Relaxed structures from a DFT study of As on S's site in free-standing monolayer 1T-ZrS2

They can include metastable forms and reference structures, such as a clean host or a free molecule. Learned potentials proposed many of the starting structures, and made any amorphous part.

A slab (AsS71Zr36, charge +2, net moment 1 μB), relaxed in r2SCAN+rVV10:
108
Lattice="22.0701 0 0 -11.035 19.1132 0 0 0 19" pbc="T T F"
S 1.85 0.972 7.729
S -0.086 4.253 7.789
S 3.875 4.318 7.826
S 1.871 7.469 7.94
S -7.341 16.854 7.926
S 5.563 1.104 8.006
S 20.27 1.084 7.978
S 18.201 4.334 7.955
S -1.921 7.456 8.008
S -0.001 10.641 8.034
S 11.036 16.86 7.951
S 16.532 1.097 8.124
S 5.608 7.456 8.104
S -3.723 10.607 8.1
S 3.727 10.639 8.079
S 12.866 13.709 8.106
S -5.525 13.754 8.087
S -1.835 13.806 8.083
S 1.863 13.825 8.102
S 5.553 13.809 8.134
S -3.651 16.989 8.06
S 0.022 17.014 8.123
S 3.694 17.006 8.127
S 7.38 16.977 8.095
S 9.223 1.112 8.165
S 12.874 1.1 8.189
S 7.424 4.281 8.156
S 14.677 4.268 8.222
S 16.494 7.429 8.178
S 7.406 10.615 8.178
S 11.04 10.582 8.229
S 14.685 10.573 8.186
S 9.215 13.785 8.159
S 11.024 4.265 8.263
S 9.22 7.423 8.254
S 12.855 7.419 8.273
Zr 1.912 3.242 8.861
Zr 20.008 3.324 9.125
Zr -7.331 18.994 9.18
Zr 11.093 18.962 9.179
Zr 0.005 6.402 9.309
Zr 5.59 3.247 9.421
Zr 3.687 6.403 9.405
Zr 1.848 9.574 9.44
Zr 18.412 0.008 9.469
Zr -1.823 9.573 9.46
Zr -3.659 12.73 9.525
Zr 0.013 12.75 9.512
Zr 3.688 12.753 9.545
Zr 12.901 15.842 9.457
Zr -5.478 15.886 9.477
Zr -1.823 15.923 9.52
Zr -3.669 19.097 9.504
Zr 16.476 3.178 9.63
Zr -3.708 6.452 9.568
Zr -5.529 9.573 9.609
Zr 5.518 9.568 9.558
Zr 7.356 12.732 9.599
Zr 11.035 12.717 9.631
Zr 14.726 12.716 9.581
Zr 1.849 15.926 9.567
Zr 5.526 15.938 9.554
Zr 9.182 15.895 9.573
Zr 0.004 19.102 9.591
Zr 3.683 19.101 9.574
Zr 9.21 3.172 9.703
Zr 12.852 3.189 9.674
Zr 7.366 6.407 9.669
Zr 11.032 6.373 9.739
Zr 14.7 6.379 9.704
Zr 12.871 9.547 9.701
Zr 9.203 9.56 9.682
S 1.806 5.161 10.628
S 3.369 2.058 10.737
S -9.168 18.084 10.739
S 18.55 2.191 10.842
S -1.765 5.198 10.765
S 0.019 8.42 10.842
S -5.616 18.077 10.825
S 9.346 18.161 10.839
S 5.417 5.26 10.934
S 3.636 8.444 10.906
S 1.837 11.644 10.937
S -1.818 11.657 10.943
S -7.347 14.899 10.942
S 7.241 2.11 10.974
S 16.615 5.304 11.046
S -3.618 8.498 10.993
S -5.487 11.697 11.017
S 5.503 11.681 11.011
S -3.685 14.873 10.951
S -0.003 14.855 10.973
S 3.698 14.871 10.993
S 7.38 14.902 11.017
S 11.08 14.915 10.979
S -1.88 18.041 10.98
S 1.855 18.043 11.018
S 5.596 18.086 10.971
S 11.027 2.087 11.101
S 14.745 2.099 11.073
S 9.152 5.298 11.129
S 12.885 5.291 11.146
S 7.307 8.505 11.079
S 11.028 8.51 11.149
S 14.749 8.511 11.111
S 9.19 11.707 11.08
S 12.897 11.713 11.074
As 1.152 2.026 11.271

A slab (AsS71Zr36, charge +2, net moment 1 μB), relaxed in r2SCAN+rVV10:
108
Lattice="22.0701 0 0 -11.035 19.1132 0 0 0 19" pbc="T T F"
S 1.856 0.994 7.94
S 11.019 16.717 7.914
S 5.566 1.086 7.999
S 3.749 4.303 7.958
S 18.195 4.358 8.031
S -3.703 10.614 8.043
S 0.017 10.633 8.043
S 12.866 13.686 8.025
S -5.518 13.757 8.006
S -1.811 13.806 8.02
S -7.341 16.922 7.966
S -3.636 16.989 7.989
S 9.229 1.083 8.064
S 12.908 1.083 8.112
S -0.11 4.285 8.076
S 7.35 4.255 8.107
S 11.02 4.255 8.13
S 14.661 4.267 8.148
S 5.509 7.423 8.126
S 9.173 7.417 8.144
S 12.834 7.422 8.142
S -1.884 7.46 8.065
S 1.856 7.451 8.071
S 16.468 7.465 8.084
S 3.701 10.624 8.099
S 7.348 10.594 8.135
S 11.008 10.571 8.126
S 14.674 10.579 8.071
S 9.174 13.736 8.115
S 1.873 13.819 8.071
S 5.544 13.815 8.114
S 0.042 17.005 8.055
S 3.724 17.017 8.106
S 16.666 1.052 8.223
S 7.387 17.101 8.201
S 20.502 1.253 8.601
Zr 1.962 3.255 9.193
Zr -10.78 18.69 9.28
Zr -3.652 12.753 9.445
Zr 12.972 15.73 9.437
Zr -5.465 15.898 9.384
Zr -7.262 19.068 9.356
Zr -3.64 19.09 9.444
Zr 14.707 0.013 9.54
Zr 5.562 3.165 9.532
Zr 9.201 3.182 9.549
Zr 19.95 3.602 9.505
Zr 0.008 6.454 9.47
Zr 18.269 6.556 9.532
Zr -1.834 9.608 9.461
Zr 1.837 9.593 9.504
Zr 16.515 9.607 9.522
Zr 3.68 12.749 9.534
Zr 14.736 12.683 9.489
Zr 0.016 12.766 9.486
Zr -1.807 15.924 9.459
Zr 1.86 15.937 9.516
Zr 5.528 15.912 9.535
Zr 0.01 19.106 9.513
Zr 12.84 3.194 9.586
Zr 16.458 3.211 9.61
Zr 3.684 6.418 9.568
Zr 7.343 6.362 9.584
Zr 11.002 6.368 9.594
Zr 14.649 6.388 9.605
Zr 9.177 9.53 9.59
Zr 12.842 9.538 9.582
Zr 5.519 9.563 9.57
Zr 7.353 12.714 9.58
Zr 11.017 12.679 9.559
Zr 9.184 15.849 9.555
Zr 7.329 19.09 9.826
As -0.408 1.827 10.586
S 3.56 2.106 10.792
S 1.8 5.186 10.843
S -5.514 18.025 10.849
S 7.324 2.075 10.948
S -0.013 8.525 10.932
S -5.493 11.709 10.941
S -1.837 11.705 10.914
S -7.297 14.842 10.898
S 11.101 14.833 10.935
S -3.671 14.874 10.879
S 0.002 14.876 10.93
S -9.094 17.956 10.856
S -1.846 18.037 10.917
S 11.006 2.097 10.992
S 14.678 2.117 11.026
S 5.473 5.265 10.979
S 9.165 5.28 11.017
S 12.844 5.306 11.038
S 16.534 5.376 11.004
S -1.875 5.479 11.006
S 3.637 8.485 10.988
S 7.328 8.477 11.024
S 11.018 8.486 11.033
S 14.713 8.527 11.003
S -3.684 8.578 10.97
S 1.828 11.694 10.953
S 5.494 11.673 11.003
S 9.194 11.665 11.02
S 12.899 11.68 10.977
S 3.688 14.879 10.973
S 7.361 14.852 11
S 9.356 17.963 10.961
S 1.847 18.052 10.968
S 18.346 2.263 11.051
S 5.499 18.034 11.086

A slab (AsS71Zr36, net moment 1 μB), relaxed in r2SCAN+rVV10:
108
Lattice="22.0701 0 0 -11.035 19.1132 0 0 0 19" pbc="T T F"
S 1.814 1.049 8.036
S 5.511 1.055 7.998
S 9.198 1.063 7.991
S 12.877 1.065 8.001
S 16.566 1.06 8.029
S -0.019 4.234 8.024
S 3.719 4.27 7.98
S 7.368 4.251 7.996
S 11.038 4.252 8.003
S 14.708 4.25 8.016
S 18.354 4.269 8.022
S -1.848 7.431 8.007
S 1.834 7.432 7.994
S 5.525 7.442 7.996
S 9.2 7.437 8.005
S 12.873 7.436 8.013
S 16.543 7.439 8.016
S -3.686 10.618 8
S -0.003 10.619 7.988
S 3.683 10.621 7.992
S 7.362 10.619 8.007
S 11.036 10.619 8.016
S 14.708 10.617 8.013
S -5.523 13.799 8.003
S -1.843 13.802 7.989
S 1.842 13.805 7.99
S 5.523 13.805 8.004
S 9.196 13.799 8.024
S 12.874 13.796 8.023
S 11.035 16.947 8.037
S -7.364 16.985 8.016
S -3.681 16.986 7.991
S 0.002 16.99 7.99
S 3.684 16.991 8.001
S 7.364 16.999 8.034
S 20.255 1.071 8.083
Zr 7.362 -0.001 9.427
Zr 11.035 0 9.433
Zr 14.708 0 9.443
Zr 1.875 3.211 9.394
Zr 5.524 3.183 9.436
Zr 9.195 3.187 9.437
Zr 12.868 3.187 9.448
Zr 3.686 6.38 9.437
Zr 7.36 6.372 9.438
Zr 11.033 6.372 9.449
Zr -1.842 9.562 9.432
Zr 1.841 9.562 9.424
Zr 5.52 9.558 9.44
Zr -3.678 12.742 9.438
Zr 0 12.744 9.427
Zr 3.678 12.742 9.436
Zr -5.515 15.923 9.437
Zr -1.839 15.927 9.427
Zr 1.838 15.927 9.431
Zr 5.515 15.923 9.446
Zr 16.534 3.187 9.472
Zr 20.18 3.223 9.457
Zr -3.688 6.387 9.466
Zr 0.002 6.386 9.452
Zr 14.707 6.375 9.458
Zr 9.195 9.555 9.452
Zr 12.872 9.556 9.457
Zr 16.548 9.56 9.451
Zr 7.357 12.738 9.452
Zr 11.034 12.736 9.464
Zr 14.713 12.738 9.456
Zr -9.189 15.912 9.477
Zr 9.188 15.916 9.485
Zr -7.345 19.107 9.466
Zr 7.345 19.108 9.504
Zr 11.043 19.055 9.474
S 3.698 2.129 10.875
S 7.363 2.118 10.874
S 11.03 2.118 10.879
S 14.695 2.117 10.895
S 18.359 2.13 10.915
S -1.844 5.346 10.902
S 1.848 5.324 10.873
S 5.52 5.312 10.876
S 9.192 5.306 10.883
S 12.867 5.308 10.893
S 16.542 5.319 10.904
S -3.675 8.514 10.892
S 0.003 8.508 10.877
S 3.675 8.502 10.874
S 7.353 8.492 10.884
S 11.031 8.492 10.894
S 14.712 8.498 10.897
S -5.51 11.683 10.89
S -1.835 11.684 10.873
S 1.835 11.68 10.87
S 5.509 11.678 10.883
S 9.19 11.674 10.898
S 12.877 11.675 10.9
S -7.336 14.856 10.899
S -3.671 14.867 10.875
S -0.001 14.865 10.869
S 3.67 14.863 10.878
S 7.338 14.852 10.903
S 11.038 14.85 10.914
S -9.164 18.028 10.914
S -5.502 18.046 10.884
S -1.839 18.048 10.87
S 1.833 18.047 10.876
S 5.496 18.041 10.905
S 9.178 18.021 10.925
As 0.008 2.131 11.02

A slab (AsS71Zr36, net moment 1 μB), relaxed in r2SCAN+rVV10:
108
Lattice="22.0701 0 0 -11.035 19.1132 0 0 0 19" pbc="T T F"
S 1.847 1.052 7.897
S 3.729 4.279 7.942
S 11.032 16.927 7.943
S 5.535 1.075 7.987
S 9.205 1.071 8.039
S 20.192 1.096 8.008
S 7.373 4.247 8.027
S -0.054 4.269 7.996
S 1.825 7.449 7.995
S 5.543 7.445 8.001
S 9.218 7.424 8.043
S -0.014 10.623 8.027
S 3.68 10.625 8.009
S 7.37 10.61 8.017
S 11.051 10.598 8.039
S -5.52 13.791 8.031
S -1.847 13.805 8.032
S 1.833 13.81 8.025
S 5.514 13.802 8.011
S 9.196 13.774 7.999
S 12.883 13.783 8.017
S -7.357 16.967 7.98
S -3.676 16.99 8.016
S -0.003 16.999 8.036
S 3.67 17.002 8.034
S 7.337 16.996 8.001
S 12.877 1.075 8.064
S 16.545 1.083 8.069
S 11.05 4.246 8.069
S 14.735 4.245 8.101
S 18.406 4.239 8.108
S -1.864 7.432 8.06
S 12.894 7.418 8.083
S 16.561 7.414 8.096
S -3.689 10.611 8.055
S 14.72 10.602 8.062
Zr 1.839 3.205 9.288
Zr 11.024 19.099 9.303
Zr 3.671 0 9.374
Zr 5.509 3.193 9.444
Zr 3.674 6.376 9.412
Zr 1.844 9.564 9.447
Zr 5.519 9.556 9.449
Zr 7.359 12.74 9.449
Zr -5.523 15.93 9.447
Zr 9.192 15.926 9.414
Zr 12.864 15.927 9.434
Zr 7.35 0.002 9.451
Zr 11.032 0 9.488
Zr -1.814 3.175 9.52
Zr 9.193 3.187 9.491
Zr 12.877 3.184 9.523
Zr -3.664 6.372 9.547
Zr 0.015 6.383 9.472
Zr 7.356 6.374 9.462
Zr 11.038 6.37 9.511
Zr 14.721 6.367 9.547
Zr -5.515 9.555 9.514
Zr -1.837 9.559 9.484
Zr 9.196 9.555 9.473
Zr 12.876 9.553 9.506
Zr -3.68 12.744 9.481
Zr -0.002 12.745 9.467
Zr 3.679 12.742 9.456
Zr 11.033 12.738 9.455
Zr 14.71 12.741 9.482
Zr -1.843 15.93 9.469
Zr 1.836 15.928 9.471
Zr 5.516 15.919 9.453
Zr 3.68 19.11 9.493
Zr 7.358 19.094 9.48
Zr 16.559 3.175 9.554
S 3.609 2.122 10.824
S 1.864 5.297 10.835
S 9.22 18.03 10.843
S -9.218 18.093 10.825
S 7.326 2.123 10.901
S 11.022 2.117 10.94
S 18.424 2.093 10.949
S -1.797 5.307 10.944
S 5.5 5.308 10.878
S 9.18 5.31 10.928
S 0.019 8.501 10.907
S 3.68 8.49 10.876
S 7.35 8.495 10.904
S 11.027 8.5 10.937
S -5.518 11.694 10.932
S -1.836 11.689 10.918
S 1.842 11.68 10.897
S 5.518 11.679 10.89
S 9.194 11.685 10.902
S 12.867 11.692 10.922
S -7.37 14.887 10.893
S -3.691 14.879 10.905
S -0.005 14.868 10.909
S 3.681 14.862 10.9
S 7.363 14.863 10.879
S 11.031 14.875 10.874
S 1.834 18.043 10.924
S 5.524 18.032 10.915
S -5.551 18.068 10.863
S -1.858 18.054 10.909
S 14.71 2.104 10.965
S 12.867 5.304 10.966
S 16.564 5.305 10.986
S -3.663 8.51 10.957
S 14.715 8.505 10.962
As 0.102 2.061 11.103

A slab (AsS71Zr36, net moment 1 μB), relaxed in r2SCAN+rVV10:
108
Lattice="22.0701 0 0 -11.035 19.1132 0 0 0 19" pbc="T T F"
S 20.129 1.107 7.838
S 1.948 1.186 7.931
S 10.979 16.889 7.916
S 18.274 4.333 7.952
S -5.499 13.778 8.043
S -7.318 16.973 7.972
S 5.567 1.114 8.108
S 16.516 1.073 8.061
S 0.055 4.257 8.099
S 14.605 4.289 8.072
S -1.82 7.45 8.097
S 12.799 7.444 8.137
S 16.507 7.461 8.073
S -3.67 10.616 8.099
S 14.679 10.591 8.097
S 9.156 13.647 8.062
S 12.844 13.723 8.055
S -1.798 13.799 8.128
S -3.631 16.997 8.082
S 9.218 1.085 8.151
S 12.878 1.059 8.154
S 3.662 4.245 8.24
S 7.326 4.264 8.243
S 10.983 4.261 8.183
S 1.875 7.416 8.234
S 0.038 10.617 8.171
S 10.977 10.585 8.187
S 1.875 13.803 8.188
S 5.534 13.789 8.236
S 0.042 16.992 8.159
S 3.716 16.988 8.183
S 7.409 17.033 8.185
S 5.481 7.405 8.288
S 9.137 7.428 8.253
S 3.695 10.602 8.257
S 7.326 10.591 8.268
Zr 0.056 0.025 9.023
Zr 20.15 3.249 9.263
Zr 9.216 15.677 9.319
Zr 16.511 3.232 9.433
Zr -9.172 15.925 9.393
Zr -7.327 19.074 9.445
Zr 18.377 0.129 9.484
Zr 14.682 6.382 9.536
Zr 18.349 6.41 9.497
Zr 16.538 9.572 9.529
Zr -7.344 12.745 9.484
Zr -3.665 12.74 9.533
Zr -5.493 15.913 9.458
Zr -3.668 19.105 9.546
Zr 11.034 0.003 9.602
Zr 14.702 0.024 9.608
Zr 1.854 3.157 9.584
Zr 9.189 3.181 9.646
Zr 12.857 3.197 9.587
Zr -0.038 6.374 9.583
Zr 11.009 6.365 9.647
Zr 12.872 9.529 9.588
Zr -1.846 9.565 9.556
Zr 0.007 12.745 9.615
Zr 11.091 12.668 9.612
Zr -1.819 15.926 9.56
Zr 1.862 15.936 9.624
Zr 5.548 15.953 9.628
Zr 5.517 3.154 9.67
Zr 7.339 6.348 9.731
Zr 5.495 9.522 9.726
Zr 9.183 9.533 9.709
Zr 1.824 9.55 9.658
Zr 3.67 12.749 9.662
Zr 7.306 12.675 9.718
Zr 3.654 6.357 9.752
S -9.251 18.064 10.718
S 18.346 2.249 10.854
S -1.902 5.243 10.892
S 16.538 5.325 10.938
S -7.379 14.892 10.885
S 11.023 14.936 10.886
S -5.55 18.022 10.929
S 3.625 2.022 10.999
S 14.736 2.168 10.984
S 12.892 5.314 11.033
S -3.701 8.488 10.971
S -0.05 8.47 11.043
S 14.723 8.502 10.998
S -5.528 11.694 10.958
S -1.862 11.678 11.017
S 12.913 11.701 11.023
S -3.701 14.872 10.956
S 0 14.878 11.04
S 7.48 14.924 11.001
S -1.846 18.039 11.012
S 5.618 18.128 10.999
S 9.545 18.926 11.037
As -0.353 1.82 11.119
S 7.348 2.066 11.066
S 11.044 2.116 11.053
S 1.742 5.204 11.08
S 9.205 5.284 11.127
S 11.062 8.492 11.091
S 1.824 11.685 11.088
S 9.231 11.694 11.096
S 3.718 14.9 11.078
S 1.864 18.071 11.058
S 5.492 5.255 11.152
S 3.634 8.483 11.159
S 7.35 8.485 11.162
S 5.506 11.689 11.162

A slab (AsS71Zr36, charge +1), relaxed in r2SCAN+rVV10:
108
Lattice="22.0701 0 0 -11.035 19.1132 0 0 0 19" pbc="T T F"
S 20.123 1.112 7.814
S 1.959 1.199 7.932
S 18.272 4.342 7.945
S 10.982 16.89 7.901
S -7.312 16.981 7.968
S 5.574 1.126 8.119
S 16.509 1.078 8.061
S 0.066 4.264 8.101
S 14.6 4.296 8.078
S -1.816 7.456 8.105
S 16.508 7.465 8.078
S -3.665 10.619 8.104
S 14.677 10.591 8.106
S 9.158 13.646 8.084
S 12.841 13.721 8.059
S -5.494 13.782 8.05
S -1.793 13.801 8.135
S -3.626 17.006 8.087
S 9.221 1.095 8.171
S 12.879 1.066 8.164
S 10.982 4.27 8.204
S 1.884 7.42 8.249
S 12.798 7.448 8.161
S 0.043 10.62 8.183
S 10.977 10.59 8.209
S 1.878 13.806 8.204
S 5.542 13.787 8.249
S 0.045 17 8.165
S 3.716 16.994 8.188
S 7.409 17.036 8.176
S 3.668 4.253 8.26
S 7.329 4.274 8.266
S 5.486 7.408 8.322
S 9.14 7.435 8.282
S 3.702 10.603 8.272
S 7.332 10.597 8.296
Zr 0.054 0.035 8.99
Zr 20.154 3.251 9.244
Zr 9.221 15.692 9.311
Zr 16.52 3.233 9.422
Zr -9.17 15.935 9.383
Zr -7.327 19.079 9.443
Zr 18.383 0.132 9.467
Zr 14.691 6.383 9.543
Zr 18.352 6.411 9.499
Zr -5.528 9.576 9.533
Zr -3.664 12.743 9.537
Zr -7.341 12.752 9.481
Zr -5.492 15.918 9.456
Zr 11.037 0.008 9.611
Zr 14.707 0.032 9.615
Zr 1.857 3.158 9.594
Zr 12.864 3.201 9.599
Zr -0.038 6.376 9.587
Zr 12.878 9.533 9.603
Zr -1.844 9.565 9.561
Zr 0.007 12.749 9.623
Zr 11.095 12.677 9.628
Zr -1.817 15.931 9.564
Zr 1.863 15.942 9.628
Zr 5.548 15.96 9.626
Zr -3.667 19.108 9.554
Zr 5.522 3.158 9.691
Zr 9.195 3.183 9.665
Zr 11.014 6.368 9.669
Zr 5.499 9.527 9.745
Zr 9.187 9.538 9.736
Zr 1.825 9.554 9.669
Zr 7.311 12.687 9.743
Zr 3.67 12.755 9.67
Zr 3.653 6.36 9.777
Zr 7.342 6.352 9.758
S -9.259 18.071 10.701
S 18.351 2.25 10.841
S -1.901 5.239 10.886
S 16.543 5.324 10.933
S -7.379 14.9 10.877
S 11.024 14.953 10.883
S -5.552 18.024 10.923
S 3.621 2.018 11.007
S 14.745 2.172 10.986
S 12.899 5.318 11.045
S -3.699 8.49 10.972
S -0.051 8.472 11.049
S 14.727 8.506 11.006
S -5.527 11.701 10.958
S -1.861 11.682 11.013
S 12.921 11.71 11.022
S -3.703 14.878 10.956
S 0.001 14.883 11.041
S 7.488 14.942 11.001
S -1.845 18.042 11.017
S 5.626 18.135 10.992
S 9.55 18.927 11.011
As -0.353 1.819 11.096
S 7.35 2.066 11.079
S 11.047 2.118 11.065
S 1.739 5.206 11.083
S 9.209 5.287 11.141
S 11.068 8.498 11.11
S 1.824 11.693 11.096
S 9.236 11.709 11.116
S 3.72 14.909 11.081
S 1.867 18.075 11.055
S 5.492 5.258 11.173
S 3.635 8.489 11.174
S 7.349 8.492 11.186
S 5.503 11.697 11.167

A slab (AsS71Zr36, charge +1), relaxed in r2SCAN+rVV10:
108
Lattice="22.0701 0 0 -11.035 19.1132 0 0 0 19" pbc="T T F"
S 3.685 4.252 7.902
S 1.829 0.888 7.987
S 5.538 1.044 7.964
S 9.226 1.063 8.003
S 7.342 4.232 7.996
S 11.028 4.242 8.035
S -0.159 4.325 7.996
S 5.496 7.427 7.995
S 9.18 7.423 8.015
S 12.85 7.426 8.042
S -1.895 7.469 8.002
S 1.831 7.459 7.968
S 16.489 7.46 8.016
S -3.701 10.63 7.977
S 0.013 10.647 7.969
S 3.693 10.643 8.003
S 7.348 10.614 8.032
S 11.017 10.599 8.04
S 14.683 10.6 8.001
S 12.867 13.734 8.01
S -5.518 13.777 7.974
S -1.813 13.819 7.969
S 1.876 13.836 8.012
S -7.353 16.923 7.996
S -3.645 16.987 7.966
S 0.046 17.007 8.012
S 12.929 1.067 8.064
S 14.694 4.253 8.09
S 18.265 4.319 8.064
S 5.549 13.85 8.061
S 9.19 13.783 8.085
S 11.034 16.842 8.055
S 3.743 17.028 8.086
S 16.702 1.041 8.235
S 7.412 17.132 8.232
S 20.552 1.251 8.748
Zr 1.791 3.16 9.163
Zr 5.487 3.17 9.419
Zr 3.651 6.354 9.42
Zr 7.326 6.353 9.427
Zr 0.018 6.452 9.403
Zr -1.829 9.609 9.392
Zr 1.848 9.588 9.421
Zr 16.521 9.604 9.447
Zr 14.738 12.692 9.444
Zr -3.651 12.758 9.398
Zr 0.021 12.769 9.421
Zr -5.467 15.911 9.385
Zr -1.806 15.932 9.42
Zr -7.276 19.088 9.397
Zr -3.646 19.106 9.419
Zr 11.048 0.005 9.465
Zr 14.725 0.023 9.533
Zr 9.178 3.184 9.454
Zr 12.849 3.196 9.504
Zr 10.999 6.363 9.471
Zr 14.658 6.383 9.518
Zr 18.288 6.54 9.476
Zr 5.508 9.544 9.453
Zr 9.171 9.53 9.469
Zr 12.842 9.539 9.487
Zr 7.355 12.718 9.499
Zr 11.016 12.689 9.511
Zr 3.689 12.751 9.464
Zr 12.967 15.754 9.47
Zr 1.868 15.944 9.474
Zr 5.543 15.925 9.531
Zr 16.495 3.212 9.596
Zr -2.05 3.583 9.61
Zr 9.192 15.87 9.59
Zr -10.792 18.737 9.595
Zr 18.395 0.001 9.891
As -0.28 1.958 10.742
S 3.57 2.129 10.772
S 1.792 5.211 10.775
S 7.314 2.11 10.862
S 10.999 2.119 10.913
S 5.469 5.281 10.856
S 9.152 5.299 10.894
S 12.832 5.32 10.942
S -0.002 8.546 10.856
S 3.647 8.465 10.863
S 7.327 8.463 10.893
S 11.008 8.48 10.918
S 14.707 8.529 10.917
S -3.682 8.588 10.902
S 9.185 11.64 10.938
S -5.489 11.699 10.885
S -1.828 11.707 10.853
S 1.837 11.69 10.877
S 5.497 11.653 10.91
S 12.899 11.66 10.914
S -7.279 14.817 10.897
S -3.651 14.864 10.851
S 0.009 14.871 10.88
S 3.682 14.865 10.93
S -5.476 18.024 10.851
S -1.833 18.045 10.877
S 1.84 18.055 10.931
S 14.657 2.136 10.987
S 16.525 5.404 10.957
S -1.852 5.547 11.004
S 7.341 14.811 10.982
S 11.103 14.795 10.951
S -8.998 17.923 10.996
S 18.301 2.274 11.098
S 9.283 17.896 11.092
S 5.482 18.03 11.095

A slab (AsS71Zr36, charge +2, net moment 1 μB), relaxed in HSE06:
108
Lattice="22.0655 0 0 -11.0328 19.1093 0 0 0 19" pbc="T T F"
S 1.844 0.974 7.722
S -0.083 4.244 7.783
S 3.87 4.315 7.815
S 18.188 4.339 7.926
S 1.868 7.464 7.922
S -7.344 16.851 7.904
S 11.03 16.852 7.93
S 5.555 1.107 7.988
S 20.268 1.085 7.964
S -1.92 7.452 7.987
S -0.001 10.636 8.008
S -3.653 16.988 8.032
S 9.219 1.114 8.139
S 16.527 1.097 8.1
S 7.426 4.285 8.13
S 5.605 7.454 8.083
S -3.723 10.604 8.071
S 3.723 10.635 8.055
S 12.86 13.707 8.082
S -5.527 13.751 8.059
S -1.836 13.803 8.053
S 1.861 13.822 8.074
S 5.55 13.807 8.109
S 9.211 13.783 8.137
S 0.02 17.011 8.094
S 3.692 17.003 8.102
S 7.378 16.974 8.075
S 12.87 1.101 8.162
S 11.021 4.267 8.237
S 14.671 4.27 8.196
S 9.217 7.423 8.231
S 12.85 7.419 8.249
S 16.487 7.429 8.152
S 7.403 10.613 8.154
S 11.036 10.581 8.205
S 14.678 10.571 8.16
Zr 1.914 3.239 8.864
Zr 19.989 3.331 9.093
Zr 11.09 18.945 9.154
Zr -7.332 18.988 9.157
Zr 0.003 6.399 9.287
Zr 18.406 0.009 9.44
Zr 5.6 3.256 9.39
Zr 3.686 6.404 9.38
Zr -1.824 9.572 9.427
Zr 1.845 9.573 9.412
Zr 12.9 15.833 9.432
Zr -5.477 15.882 9.441
Zr -3.713 6.457 9.536
Zr 5.515 9.567 9.526
Zr -3.659 12.728 9.487
Zr 0.012 12.748 9.477
Zr 14.722 12.712 9.547
Zr 3.685 12.751 9.511
Zr -1.824 15.921 9.484
Zr 1.846 15.923 9.532
Zr 5.522 15.935 9.523
Zr 9.176 15.888 9.547
Zr -3.67 19.095 9.472
Zr 3.68 19.097 9.541
Zr 12.847 3.189 9.64
Zr 16.465 3.179 9.597
Zr 7.366 6.412 9.641
Zr 16.535 9.573 9.574
Zr 7.352 12.729 9.567
Zr 11.031 12.715 9.602
Zr 0.003 19.098 9.555
Zr 9.212 3.172 9.67
Zr 11.029 6.374 9.709
Zr 14.693 6.38 9.674
Zr 12.866 9.546 9.67
Zr 9.2 9.56 9.652
S 1.807 5.165 10.603
S 3.381 2.049 10.711
S -1.776 5.198 10.728
S -9.169 18.077 10.706
S 18.538 2.196 10.803
S 0.015 8.421 10.806
S -5.613 18.069 10.787
S 9.34 18.154 10.805
S 7.245 2.111 10.936
S 5.42 5.261 10.9
S 3.635 8.446 10.871
S 1.834 11.644 10.897
S -1.82 11.656 10.9
S -7.344 14.894 10.904
S -3.685 14.869 10.907
S -0.005 14.852 10.93
S 11.076 14.909 10.945
S -1.881 18.037 10.938
S 5.59 18.083 10.933
S 14.736 2.099 11.034
S 16.607 5.304 11.007
S -3.62 8.5 10.953
S 7.304 8.506 11.043
S -5.486 11.696 10.975
S 5.499 11.679 10.971
S 9.185 11.705 11.043
S 12.894 11.711 11.036
S 3.694 14.868 10.953
S 7.373 14.897 10.981
S 1.852 18.039 10.977
S 11.024 2.086 11.06
S 9.15 5.297 11.092
S 12.88 5.29 11.107
S 11.024 8.51 11.111
S 14.745 8.512 11.072
As 1.18 2.023 11.278
